Relaxed structures from a DFT study of an adatom of Sn on free-standing monolayer GaS

They can include metastable forms and reference structures, such as a clean host or a free molecule. Learned potentials proposed many of the starting structures, and made any amorphous part.

A slab (Ga72S72Sn, charge -2), relaxed in HSE06:
145
Lattice="21.5908 0 0 -10.7954 18.6982 0 0 0 21" pbc="T T F"
S -1.826 5.276 7.158
S 1.805 5.276 7.158
S 3.622 2.031 7.261
S 17.948 2.031 7.26
S 7.198 2.068 7.295
S 10.785 2.073 7.279
S 14.372 2.069 7.294
S 5.388 5.193 7.289
S 8.988 5.202 7.274
S 12.581 5.202 7.274
S 16.181 5.193 7.289
S -3.627 8.348 7.273
S -0.011 8.342 7.284
S 3.606 8.348 7.273
S 7.195 8.334 7.286
S 10.785 8.336 7.294
S 14.375 8.334 7.287
S -5.425 11.465 7.318
S -1.817 11.455 7.299
S 1.796 11.455 7.299
S 5.403 11.465 7.317
S 8.996 11.469 7.345
S 12.573 11.469 7.345
S -3.631 14.566 7.347
S -0.011 14.556 7.318
S 3.609 14.566 7.347
S -1.817 17.658 7.315
S 1.795 17.658 7.314
S -7.242 14.6 7.395
S 7.221 14.6 7.395
S 10.785 14.609 7.438
S -5.445 17.671 7.399
S 5.423 17.671 7.399
S -0.011 2.164 7.516
S -9.132 17.773 7.686
S 9.111 17.773 7.686
Ga 8.986 3.118 8.344
Ga 12.584 3.118 8.344
Ga -3.579 6.241 8.321
Ga -0.011 6.21 8.291
Ga 3.558 6.241 8.321
Ga 7.181 6.239 8.338
Ga 10.785 6.243 8.341
Ga 14.389 6.239 8.338
Ga -1.817 9.36 8.346
Ga 1.796 9.36 8.346
Ga 7.179 0.008 8.397
Ga 10.785 0.003 8.364
Ga 14.39 0.008 8.396
Ga 5.363 3.093 8.353
Ga 16.207 3.093 8.353
Ga 1.899 3.238 8.37
Ga 19.67 3.238 8.37
Ga 5.391 9.37 8.357
Ga 8.985 9.372 8.369
Ga 12.584 9.372 8.369
Ga 16.178 9.37 8.357
Ga -7.215 12.506 8.413
Ga -3.614 12.48 8.387
Ga -0.011 12.473 8.371
Ga 3.593 12.48 8.386
Ga 7.193 12.506 8.412
Ga 10.785 12.518 8.438
Ga -1.814 15.59 8.391
Ga 1.792 15.59 8.39
Ga 3.564 0.052 8.517
Ga 18.005 0.052 8.516
Ga -5.426 15.603 8.455
Ga 5.405 15.603 8.454
Ga -9.019 15.643 8.552
Ga 8.998 15.643 8.552
Ga -0.011 0.313 9.096
Ga 10.785 0.001 10.826
Ga 1.894 3.052 10.817
Ga 5.406 3.098 10.816
Ga 8.999 3.119 10.803
Ga 12.571 3.119 10.802
Ga 16.163 3.098 10.816
Ga 19.675 3.052 10.816
Ga -0.011 6.143 10.773
Ga -3.563 6.198 10.785
Ga 3.542 6.198 10.785
Ga 7.181 6.236 10.795
Ga 10.785 6.238 10.801
Ga 14.389 6.236 10.795
Ga -1.81 9.325 10.805
Ga 1.788 9.325 10.805
Ga 5.372 9.333 10.816
Ga 16.198 9.333 10.816
Ga 8.981 9.35 10.829
Ga 12.589 9.35 10.829
Ga -3.598 12.453 10.848
Ga -0.011 12.451 10.832
Ga 3.577 12.453 10.848
Ga 7.208 0.002 10.858
Ga 14.361 0.002 10.857
Ga -7.181 12.449 10.872
Ga 7.16 12.449 10.871
Ga 10.785 12.47 10.899
Ga -5.403 15.582 10.917
Ga -1.804 15.577 10.851
Ga 1.782 15.577 10.851
Ga 5.382 15.582 10.917
Ga 3.61 0.057 10.987
Ga 17.96 0.057 10.987
Ga -8.972 15.546 10.999
Ga 8.951 15.547 10.999
Ga -0.011 1.665 11.345
S 5.389 5.207 11.839
S 16.18 5.206 11.839
S -0.011 8.266 11.826
S 7.242 2.092 11.893
S 10.785 2.085 11.88
S 14.327 2.092 11.893
S -1.814 5.184 11.878
S 1.792 5.184 11.878
S 8.989 5.203 11.863
S 12.581 5.203 11.863
S -3.606 8.295 11.867
S 3.585 8.295 11.867
S 7.183 8.304 11.879
S 10.785 8.305 11.883
S 14.387 8.304 11.879
S -5.382 11.388 11.911
S -1.798 11.4 11.893
S 1.777 11.401 11.893
S 5.361 11.389 11.911
S 8.973 11.402 11.926
S 12.597 11.402 11.926
S -3.577 14.52 11.931
S -0.011 14.524 11.909
S 3.556 14.52 11.93
S -1.783 17.654 11.912
S 1.761 17.654 11.911
S 3.72 2.131 12.012
S 17.85 2.13 12.012
S -7.143 14.46 12.002
S 7.121 14.46 12.001
S 10.785 14.495 12.038
S -5.329 17.657 11.97
S 5.308 17.657 11.969
S -8.813 17.527 12.091
S 8.792 17.526 12.092
S -0.01 1.463 13.643
Sn 10.785 17.794 13.842

A slab (Ga72S72Sn, charge +2), relaxed in rev-vdW-DF2:
145
Lattice="21.6599 0 0 -10.83 18.7581 0 0 0 21" pbc="T T F"
S -0.002 2.149 7.269
S -8.97 17.681 7.273
S 8.967 17.682 7.277
S 3.627 2.094 7.362
S 7.229 2.086 7.389
S 10.831 2.084 7.395
S 14.432 2.085 7.397
S 18.03 2.093 7.371
S -1.814 5.226 7.39
S 1.811 5.227 7.386
S 5.421 5.217 7.389
S 9.028 5.212 7.391
S 12.633 5.211 7.395
S 16.238 5.216 7.396
S -3.614 8.339 7.399
S -0.001 8.342 7.393
S 3.612 8.341 7.396
S 7.22 8.339 7.395
S 10.83 8.335 7.395
S 14.439 8.337 7.398
S -5.415 11.46 7.4
S -1.806 11.463 7.399
S 1.806 11.464 7.399
S 5.414 11.462 7.401
S 9.022 11.456 7.398
S 12.636 11.455 7.398
S -7.21 14.574 7.391
S -3.607 14.587 7.395
S 0.001 14.59 7.399
S 3.607 14.588 7.4
S 7.208 14.575 7.396
S 10.828 14.567 7.37
S -5.397 17.712 7.388
S -1.801 17.716 7.397
S 1.803 17.716 7.401
S 5.397 17.713 7.395
Ga 0 0.001 8.12
Ga 3.625 0.004 8.408
Ga 18.034 0.004 8.417
Ga 1.816 3.137 8.407
Ga 19.843 3.136 8.411
Ga 9.021 15.615 8.417
Ga 12.638 15.614 8.413
Ga 7.241 0.008 8.485
Ga 10.83 0.004 8.492
Ga 14.419 0.008 8.493
Ga 5.443 3.143 8.472
Ga 9.036 3.135 8.485
Ga 12.624 3.134 8.49
Ga 16.216 3.143 8.481
Ga -0.001 6.27 8.476
Ga 3.628 6.267 8.483
Ga 7.232 6.258 8.485
Ga 10.83 6.253 8.489
Ga 14.427 6.258 8.491
Ga 18.031 6.267 8.489
Ga -1.808 9.383 8.49
Ga 1.806 9.383 8.489
Ga 5.419 9.377 8.492
Ga 9.027 9.365 8.491
Ga 12.633 9.365 8.492
Ga 16.24 9.376 8.494
Ga -3.608 12.501 8.492
Ga 0 12.505 8.492
Ga 3.607 12.501 8.494
Ga 7.216 12.483 8.493
Ga 10.829 12.473 8.483
Ga 14.443 12.483 8.491
Ga -5.401 15.623 8.478
Ga -1.8 15.631 8.491
Ga 1.8 15.631 8.494
Ga 5.4 15.623 8.486
Ga 0 0.004 10.543
Ga 7.245 0.011 10.947
Ga 3.708 0.066 10.88
Ga 17.952 0.065 10.888
Ga 9.04 3.136 10.948
Ga 1.91 3.178 10.878
Ga 5.472 3.159 10.937
Ga 16.187 3.159 10.946
Ga 19.75 3.177 10.883
Ga 0 6.262 10.933
Ga 3.632 6.269 10.945
Ga 7.236 6.26 10.948
Ga 10.83 12.44 10.947
Ga 9.033 15.514 10.888
Ga 12.627 15.513 10.885
Ga -5.407 15.627 10.936
Ga 5.406 15.627 10.943
Ga 10.829 0.005 10.955
Ga 14.414 0.011 10.955
Ga 12.619 3.136 10.953
Ga 10.829 6.252 10.951
Ga 14.423 6.261 10.954
Ga 18.027 6.269 10.951
Ga -1.806 9.381 10.952
Ga 1.805 9.381 10.951
Ga 5.419 9.376 10.955
Ga 9.026 9.36 10.953
Ga 12.633 9.361 10.954
Ga 16.24 9.376 10.957
Ga -3.609 12.503 10.953
Ga -0.001 12.505 10.953
Ga 3.608 12.502 10.955
Ga 7.216 12.477 10.955
Ga 14.443 12.478 10.953
Ga -1.803 15.631 10.952
Ga 1.801 15.631 10.955
S 0.002 2 11.874
S -9.098 17.761 11.87
S 9.103 17.76 11.874
S 3.63 2.096 12.026
S 7.229 2.089 12.046
S 18.031 2.096 12.033
S -1.804 5.194 12.03
S 1.805 5.193 12.027
S 5.423 5.217 12.046
S 9.026 5.212 12.048
S 0 8.325 12.043
S 3.609 8.334 12.049
S -1.806 11.462 12.048
S 1.804 11.461 12.048
S -7.234 14.599 12.034
S -3.62 14.595 12.044
S -0.002 14.59 12.049
S 3.618 14.594 12.049
S 7.234 14.597 12.038
S 10.831 14.567 12.035
S -5.43 17.725 12.029
S 5.428 17.724 12.038
S 10.828 2.086 12.051
S 14.428 2.089 12.054
S 12.63 5.212 12.051
S 16.236 5.218 12.053
S -3.609 8.336 12.052
S 7.22 8.334 12.051
S 10.829 8.332 12.052
S 14.439 8.336 12.054
S -5.415 11.464 12.053
S 5.414 11.462 12.054
S 9.023 11.45 12.054
S 12.636 11.452 12.054
S -1.807 17.716 12.05
S 1.804 17.716 12.054
Sn 0.006 0 13.731

A slab (Ga72S72Sn, charge +1, net moment 1 μB), relaxed in rev-vdW-DF2:
145
Lattice="21.6599 0 0 -10.83 18.7581 0 0 0 21" pbc="T T F"
S -8.991 17.697 7.136
S -0.003 2.108 7.162
S 3.611 2.091 7.202
S 7.218 2.086 7.202
S 10.822 2.085 7.197
S 14.424 2.084 7.185
S 18.029 2.097 7.158
S -1.807 5.225 7.188
S 1.808 5.211 7.221
S 5.415 5.213 7.212
S 9.021 5.213 7.204
S 12.628 5.215 7.195
S 16.238 5.225 7.185
S -3.61 8.342 7.2
S 0.004 8.336 7.209
S 3.612 8.335 7.216
S 7.218 8.338 7.212
S 10.826 8.339 7.204
S 14.436 8.343 7.197
S -5.412 11.462 7.199
S -1.8 11.461 7.204
S 1.809 11.46 7.212
S 5.417 11.462 7.215
S 9.023 11.462 7.211
S 12.632 11.464 7.201
S -7.211 14.58 7.188
S -3.603 14.585 7.197
S 0.004 14.586 7.204
S 3.612 14.586 7.209
S 7.221 14.586 7.219
S 10.825 14.585 7.2
S -5.403 17.713 7.188
S -1.803 17.714 7.199
S 1.8 17.713 7.2
S 5.4 17.71 7.187
S 9.003 17.707 7.162
Ga -10.811 18.747 8.139
Ga 18.028 0.016 8.235
Ga 19.83 3.137 8.236
Ga 7.228 0.001 8.289
Ga 10.827 0.002 8.292
Ga 14.426 0.005 8.284
Ga 1.803 3.123 8.274
Ga 5.425 3.132 8.297
Ga 9.024 3.13 8.294
Ga 12.622 3.132 8.285
Ga 16.218 3.142 8.263
Ga -0.004 6.259 8.295
Ga 3.62 6.258 8.309
Ga 7.224 6.255 8.303
Ga 10.826 6.255 8.294
Ga 14.429 6.261 8.286
Ga 18.039 6.262 8.285
Ga -1.805 9.381 8.297
Ga 1.807 9.38 8.305
Ga 5.417 9.377 8.307
Ga 9.025 9.374 8.302
Ga 12.631 9.378 8.294
Ga 16.242 9.38 8.292
Ga -7.216 12.498 8.289
Ga -3.607 12.502 8.292
Ga 0.002 12.504 8.299
Ga 3.61 12.503 8.305
Ga 7.221 12.494 8.308
Ga 10.83 12.493 8.297
Ga -9.013 15.62 8.262
Ga -5.405 15.626 8.282
Ga -1.801 15.63 8.292
Ga 1.803 15.631 8.296
Ga 5.408 15.632 8.294
Ga 9.027 15.634 8.272
Ga -7.204 18.753 8.262
Ga -10.749 18.712 10.578
Ga 7.23 0 10.75
Ga 14.422 0.009 10.746
Ga 17.976 0.051 10.692
Ga 12.622 3.133 10.747
Ga 16.206 3.149 10.725
Ga 1.887 3.152 10.748
Ga 19.775 3.164 10.694
Ga 14.427 6.26 10.747
Ga 18.033 6.264 10.747
Ga -7.215 12.496 10.75
Ga 9.043 15.545 10.746
Ga -9.003 15.611 10.724
Ga -5.403 15.625 10.743
Ga -7.191 18.75 10.724
Ga 10.827 0.003 10.753
Ga 5.439 3.133 10.759
Ga 9.028 3.13 10.755
Ga -0.004 6.253 10.754
Ga 3.625 6.26 10.77
Ga 7.227 6.255 10.764
Ga 10.827 6.254 10.755
Ga -1.806 9.379 10.757
Ga 1.806 9.379 10.766
Ga 5.418 9.377 10.769
Ga 9.027 9.372 10.764
Ga 12.634 9.374 10.755
Ga 16.241 9.38 10.753
Ga -3.606 12.502 10.753
Ga 0.002 12.504 10.76
Ga 3.611 12.504 10.765
Ga 7.221 12.488 10.769
Ga 10.837 12.481 10.758
Ga -1.8 15.63 10.753
Ga 1.805 15.632 10.757
Ga 5.412 15.634 10.753
S -0.042 2.037 11.747
S 9.044 17.774 11.743
S 10.829 2.085 11.847
S 14.432 2.091 11.837
S 18.026 2.097 11.832
S -1.815 5.199 11.839
S 12.633 5.212 11.845
S 16.235 5.214 11.837
S -3.613 8.335 11.848
S 14.439 8.337 11.847
S -5.413 11.462 11.847
S -7.216 14.59 11.837
S -3.607 14.588 11.844
S -9.029 17.718 11.806
S -5.413 17.712 11.837
S -1.803 17.715 11.847
S 1.805 17.719 11.847
S 5.419 17.73 11.838
S 3.626 2.066 11.851
S 7.226 2.08 11.851
S 1.803 5.202 11.858
S 5.42 5.207 11.861
S 9.027 5.209 11.853
S -0.002 8.327 11.853
S 3.61 8.336 11.864
S 7.222 8.336 11.861
S 10.832 8.335 11.853
S -1.804 11.46 11.851
S 1.806 11.463 11.857
S 5.416 11.464 11.864
S 9.03 11.46 11.861
S 12.641 11.46 11.851
S 0.003 14.59 11.851
S 3.617 14.596 11.853
S 7.226 14.595 11.857
S 10.854 14.584 11.851
Sn 20.739 0.523 13.864

A slab (Ga72S72Sn, net moment 2 μB), relaxed in rev-vdW-DF2:
145
Lattice="21.6599 0 0 -10.83 18.7581 0 0 0 21" pbc="T T F"
S 0 2.097 6.899
S 3.61 2.084 6.916
S 7.22 2.084 6.914
S 10.83 2.084 6.914
S 14.44 2.085 6.915
S 18.05 2.097 6.899
S -1.805 5.208 6.924
S 1.804 5.215 6.913
S 5.414 5.211 6.914
S 9.025 5.211 6.915
S 12.635 5.211 6.914
S 16.245 5.215 6.913
S -3.609 8.337 6.917
S -0.001 8.337 6.918
S 3.609 8.337 6.916
S 7.219 8.337 6.914
S 10.831 8.337 6.914
S 14.441 8.337 6.916
S -5.414 11.463 6.917
S -1.805 11.463 6.918
S 1.803 11.463 6.917
S 5.41 11.461 6.911
S 9.025 11.463 6.914
S 12.639 11.461 6.912
S -7.222 14.59 6.923
S -3.61 14.588 6.917
S -0.001 14.588 6.917
S 3.611 14.59 6.923
S 7.208 14.583 6.897
S 10.841 14.583 6.898
S -9.014 17.709 6.898
S -5.412 17.714 6.912
S -1.805 17.715 6.915
S 1.801 17.713 6.911
S 5.403 17.71 6.897
S 9.025 17.716 6.933
Ga 0.02 0.011 7.981
Ga 7.22 0 8.006
Ga 10.83 0 8.006
Ga 18.029 0.011 7.98
Ga 1.805 3.13 8.005
Ga 5.416 3.127 8.006
Ga 9.025 3.126 8.006
Ga 12.634 3.127 8.005
Ga 16.244 3.131 8.005
Ga 19.855 3.121 8.009
Ga -3.612 6.254 8.01
Ga 0.001 6.254 8.009
Ga 3.61 6.253 8.007
Ga 7.22 6.253 8.006
Ga 10.83 6.253 8.006
Ga 14.44 6.253 8.007
Ga -5.415 9.379 8.009
Ga -1.805 9.38 8.01
Ga 1.804 9.379 8.008
Ga 5.414 9.379 8.006
Ga 9.025 9.378 8.005
Ga 12.635 9.379 8.006
Ga -7.22 12.503 8.009
Ga -3.61 12.505 8.01
Ga -0.001 12.505 8.009
Ga 3.609 12.503 8.008
Ga 7.216 12.502 8.003
Ga 10.833 12.502 8.003
Ga -5.413 15.632 8.008
Ga -1.805 15.631 8.008
Ga 1.803 15.632 8.008
Ga 5.419 15.634 8.007
Ga 9.024 15.607 7.98
Ga 12.63 15.634 8.008
Ga -7.216 18.756 8.004
Ga 3.606 18.756 8.003
Ga 0.059 0.034 10.439
Ga 17.991 0.034 10.438
Ga 9.025 15.563 10.438
Ga 3.608 -0.001 10.466
Ga 7.219 0.001 10.466
Ga 10.831 0.001 10.466
Ga 14.442 -0.001 10.465
Ga 1.803 3.126 10.467
Ga 5.416 3.127 10.465
Ga 9.025 3.126 10.466
Ga 12.634 3.127 10.465
Ga 16.247 3.126 10.467
Ga 19.855 3.116 10.474
Ga 0.001 6.252 10.469
Ga 3.61 6.252 10.467
Ga 7.22 6.253 10.466
Ga 10.83 6.253 10.466
Ga 14.44 6.252 10.467
Ga 18.048 6.252 10.469
Ga -5.415 9.379 10.469
Ga -1.805 9.379 10.47
Ga 1.805 9.379 10.469
Ga 5.416 9.38 10.466
Ga 9.025 9.378 10.464
Ga 12.634 9.379 10.466
Ga -7.222 12.505 10.468
Ga -3.61 12.505 10.469
Ga 0 12.506 10.469
Ga 3.612 12.505 10.468
Ga 7.22 12.508 10.465
Ga 10.83 12.508 10.465
Ga -5.416 15.633 10.468
Ga -1.805 15.632 10.468
Ga 1.806 15.633 10.467
Ga 5.424 15.638 10.472
Ga 12.625 15.637 10.473
S 9.024 17.715 11.47
S 0.002 2.083 11.578
S 3.611 2.085 11.555
S 7.22 2.085 11.558
S 10.83 2.085 11.558
S 14.439 2.084 11.554
S 18.047 2.083 11.578
S -1.805 5.206 11.557
S 1.806 5.209 11.56
S 5.416 5.211 11.558
S 9.025 5.211 11.557
S 12.634 5.21 11.558
S 16.244 5.209 11.56
S -3.61 8.336 11.561
S 0 8.336 11.561
S 3.611 8.337 11.558
S 7.22 8.337 11.558
S 10.829 8.337 11.558
S 14.439 8.337 11.558
S -5.416 11.464 11.56
S -1.805 11.464 11.561
S 1.806 11.464 11.56
S 5.417 11.464 11.558
S 9.025 11.463 11.553
S 12.633 11.463 11.559
S -7.225 14.592 11.556
S -3.611 14.59 11.56
S 0.001 14.59 11.56
S 3.615 14.592 11.555
S 7.222 14.588 11.577
S 10.828 14.588 11.577
S -9.025 17.718 11.577
S -5.416 17.717 11.559
S -1.805 17.717 11.557
S 1.806 17.717 11.558
S 5.414 17.718 11.577
Sn 9.022 17.718 14.103

A slab (Ga72S72Sn, charge -1, net moment 1 μB), relaxed in rev-vdW-DF2:
145
Lattice="21.6599 0 0 -10.83 18.7581 0 0 0 21" pbc="T T F"
S 3.699 2.044 7.032
S 1.801 5.312 7.005
S 7.274 2.077 7.115
S 10.858 2.083 7.13
S 5.427 5.227 7.126
S 9.043 5.23 7.135
S 14.455 2.08 7.152
S 0.031 2.151 7.222
S 12.648 5.231 7.159
S 16.252 5.238 7.173
S -3.615 8.334 7.208
S -0.018 8.334 7.19
S 3.618 8.359 7.164
S 7.23 8.367 7.159
S 10.837 8.371 7.175
S 14.437 8.366 7.193
S -5.428 11.483 7.209
S -1.814 11.454 7.197
S 1.8 11.459 7.179
S 5.42 11.476 7.189
S 9.032 11.503 7.213
S 12.628 11.504 7.213
S -7.243 14.63 7.233
S -3.613 14.583 7.189
S 0 14.575 7.177
S 3.613 14.583 7.194
S 7.222 14.608 7.208
S 10.825 14.64 7.238
S -5.396 17.707 7.17
S -1.786 17.7 7.152
S 1.812 17.704 7.163
S 5.404 17.706 7.161
S 18.099 2.12 7.273
S -1.814 5.154 7.306
S -9.049 17.786 7.272
S 9.043 17.761 7.332
Ga 7.241 0.004 8.233
Ga 10.839 0.004 8.237
Ga 5.438 3.112 8.181
Ga 9.053 3.134 8.215
Ga 12.652 3.132 8.232
Ga 1.963 3.239 8.156
Ga 3.582 6.24 8.207
Ga 7.225 6.264 8.223
Ga 10.836 6.272 8.243
Ga 3.643 0.043 8.276
Ga 14.444 -0.001 8.257
Ga 18 0.02 8.3
Ga 16.241 3.151 8.265
Ga 0.035 6.23 8.264
Ga 18.045 6.25 8.317
Ga 14.448 6.268 8.267
Ga -5.415 9.393 8.293
Ga -1.807 9.37 8.296
Ga 1.8 9.368 8.265
Ga 5.415 9.382 8.265
Ga 9.026 9.402 8.271
Ga 12.633 9.411 8.284
Ga -7.227 12.543 8.308
Ga -3.609 12.507 8.291
Ga -0.003 12.494 8.277
Ga 3.603 12.496 8.277
Ga 7.211 12.527 8.296
Ga 10.831 12.556 8.315
Ga -5.407 15.649 8.29
Ga -1.802 15.628 8.264
Ga 1.801 15.626 8.266
Ga 5.413 15.643 8.289
Ga -9.041 15.71 8.335
Ga 9.01 15.653 8.349
Ga 0.009 0.125 8.477
Ga -1.716 3.075 8.472
Ga 1.901 2.917 10.581
Ga 5.483 3.121 10.641
Ga 7.269 0.007 10.694
Ga 10.838 0.004 10.696
Ga 9.059 3.134 10.672
Ga 12.627 3.132 10.69
Ga 16.185 3.149 10.711
Ga 3.545 6.148 10.674
Ga 0.02 6.157 10.73
Ga 7.219 6.261 10.68
Ga 10.827 6.27 10.702
Ga 14.433 6.269 10.727
Ga 1.796 9.335 10.724
Ga 5.39 9.337 10.723
Ga 9.019 9.395 10.73
Ga 12.629 9.41 10.742
Ga -3.604 12.497 10.75
Ga -0.003 12.481 10.737
Ga 3.591 12.475 10.736
Ga -5.398 15.642 10.748
Ga -1.8 15.624 10.725
Ga 1.792 15.619 10.724
Ga 3.588 18.753 10.722
Ga 7.109 18.75 10.738
Ga 3.721 0.025 10.752
Ga 0.543 0.788 10.814
Ga 18.031 6.242 10.77
Ga -1.801 9.344 10.754
Ga -5.419 9.396 10.754
Ga 7.187 12.489 10.757
Ga -7.23 12.556 10.767
Ga 10.83 12.556 10.777
Ga 5.389 15.624 10.756
Ga 8.971 15.581 10.806
Ga -9.058 15.764 10.792
Ga 19.852 3.001 11.003
S 9 17.741 11.628
S 5.424 5.202 11.739
S 3.775 2.112 11.804
S 7.289 2.095 11.768
S 10.839 2.09 11.785
S 14.39 2.085 11.803
S 1.788 5.029 11.768
S 9.025 5.217 11.774
S 12.62 5.217 11.793
S 16.205 5.218 11.845
S 0.008 8.274 11.814
S 3.591 8.26 11.785
S 7.219 8.329 11.805
S 10.824 8.347 11.815
S 14.425 8.353 11.829
S -1.8 11.44 11.836
S 1.794 11.424 11.824
S 5.385 11.418 11.829
S -5.423 11.485 11.844
S 9.017 11.473 11.836
S -7.23 14.647 11.842
S -3.593 14.582 11.833
S -0.004 14.572 11.82
S 3.58 14.562 11.822
S -5.318 17.716 11.832
S -1.775 17.714 11.799
S 1.785 17.708 11.805
S 17.872 2.058 11.877
S -1.828 5.217 11.859
S -3.625 8.344 11.851
S 12.631 11.487 11.852
S 7.157 14.547 11.883
S 10.827 14.632 11.893
S 5.339 17.692 11.867
S -8.941 17.846 11.872
S -0.493 1.869 12.635
Sn 19.834 0.108 13.995

A slab (Ga72S72Sn, charge -2), relaxed in rev-vdW-DF2:
145
Lattice="21.6599 0 0 -10.83 18.7581 0 0 0 21" pbc="T T F"
S 14.372 2.039 7.216
S 16.254 5.292 7.203
S 3.611 2.074 7.302
S 7.21 2.081 7.275
S 10.797 2.075 7.271
S 1.805 5.247 7.303
S 5.423 5.235 7.29
S 9.033 5.237 7.278
S 12.641 5.228 7.299
S 3.612 8.379 7.307
S 7.235 8.39 7.323
S 10.835 8.384 7.34
S 5.417 11.522 7.347
S -1.82 17.697 7.309
S 1.801 17.701 7.341
S -3.608 8.334 7.366
S -0.006 8.335 7.365
S 14.423 8.371 7.36
S -5.442 11.475 7.385
S -1.819 11.458 7.364
S 1.81 11.49 7.371
S 9.046 11.53 7.399
S 12.599 11.527 7.436
S -7.273 14.608 7.439
S -3.64 14.581 7.368
S -0.011 14.582 7.352
S 3.636 14.633 7.412
S -5.435 17.705 7.359
S 18.025 2.123 7.459
S -1.793 5.149 7.465
S -9.066 17.731 7.498
S 5.463 17.778 7.523
S -0.031 2.082 7.564
S 7.288 14.696 7.671
S 10.722 14.709 7.708
S 9.039 17.769 7.688
Ga 7.215 0.005 8.398
Ga 10.818 -0.002 8.391
Ga 5.413 3.133 8.374
Ga 9.013 3.137 8.359
Ga 12.63 3.108 8.35
Ga 1.847 3.17 8.422
Ga 16.095 3.22 8.383
Ga 14.477 6.241 8.394
Ga 18.025 6.224 8.442
Ga 3.616 6.281 8.385
Ga 7.232 6.281 8.377
Ga 10.841 6.272 8.387
Ga 1.806 9.39 8.434
Ga 5.416 9.421 8.408
Ga 9.036 9.428 8.446
Ga -1.821 15.629 8.431
Ga 3.603 0.018 8.476
Ga 14.413 0.042 8.477
Ga 0.013 6.243 8.472
Ga -1.812 9.37 8.459
Ga 12.631 9.411 8.47
Ga 16.242 9.376 8.456
Ga -7.233 12.525 8.517
Ga -3.625 12.5 8.463
Ga -0.015 12.507 8.452
Ga 3.619 12.544 8.477
Ga 7.22 12.513 8.511
Ga -5.438 15.637 8.481
Ga 1.791 15.641 8.46
Ga 10.808 12.553 8.599
Ga -9.021 15.682 8.635
Ga 5.391 15.708 8.605
Ga 18.068 0.107 8.74
Ga 19.779 3.087 8.668
Ga 0.044 0.041 8.809
Ga 8.984 15.811 8.974
Ga 16.156 2.862 10.81
Ga 5.463 3.14 10.833
Ga 9.014 3.139 10.815
Ga 12.581 3.114 10.81
Ga 1.997 3.237 10.849
Ga 3.643 6.299 10.843
Ga 7.245 6.276 10.833
Ga 10.847 6.264 10.843
Ga 3.667 0.02 10.931
Ga 7.24 0.006 10.856
Ga 10.791 0 10.851
Ga 14.326 0.003 10.949
Ga 14.521 6.137 10.86
Ga 18.044 6.146 10.908
Ga 0.037 6.235 10.931
Ga -1.817 9.338 10.917
Ga 16.253 9.334 10.913
Ga 1.806 9.382 10.894
Ga 5.401 9.384 10.866
Ga 9.041 9.407 10.908
Ga 12.66 9.356 10.928
Ga 7.162 12.419 10.941
Ga -3.618 12.48 10.923
Ga -0.027 12.488 10.909
Ga 3.603 12.531 10.942
Ga -5.411 15.63 10.943
Ga -1.823 15.622 10.89
Ga 1.758 15.621 10.92
Ga -7.211 12.492 10.978
Ga 17.518 0.751 11.066
Ga 10.828 12.527 11.052
Ga -8.983 15.658 11.086
Ga 5.379 15.703 11.05
Ga -1.697 3.018 11.168
Ga 10.769 18.695 11.321
Ga 8.891 15.781 11.523
S 7.247 2.101 11.933
S 10.767 2.092 11.921
S 5.453 5.235 11.914
S 9.037 5.219 11.919
S 12.632 5.196 11.91
S 7.219 8.34 11.947
S 3.731 2.13 11.988
S 14.251 2.097 12.005
S 0.327 2.274 12.008
S 16.279 5.013 11.951
S -1.77 5.233 12.04
S 1.906 5.295 11.998
S -3.616 8.269 11.988
S 0.014 8.341 11.997
S 3.624 8.348 11.968
S 10.832 8.318 11.983
S 14.463 8.252 11.971
S -5.398 11.414 12.024
S -1.818 11.429 12.006
S 5.353 11.393 12.03
S 1.784 11.46 11.993
S -3.6 14.569 12.004
S -0.047 14.566 11.998
S -5.332 17.729 11.996
S -1.816 17.713 11.962
S 1.688 17.697 12.004
S 9.001 11.437 12.073
S 12.662 11.416 12.068
S 7.018 14.384 12.088
S -7.152 14.554 12.093
S 3.528 14.601 12.057
S -8.804 17.722 12.145
S 5.296 17.829 12.087
S 10.895 14.57 12.186
S 18.778 1.733 12.727
S 8.227 16.809 13.41
Sn 20.54 0.004 13.797
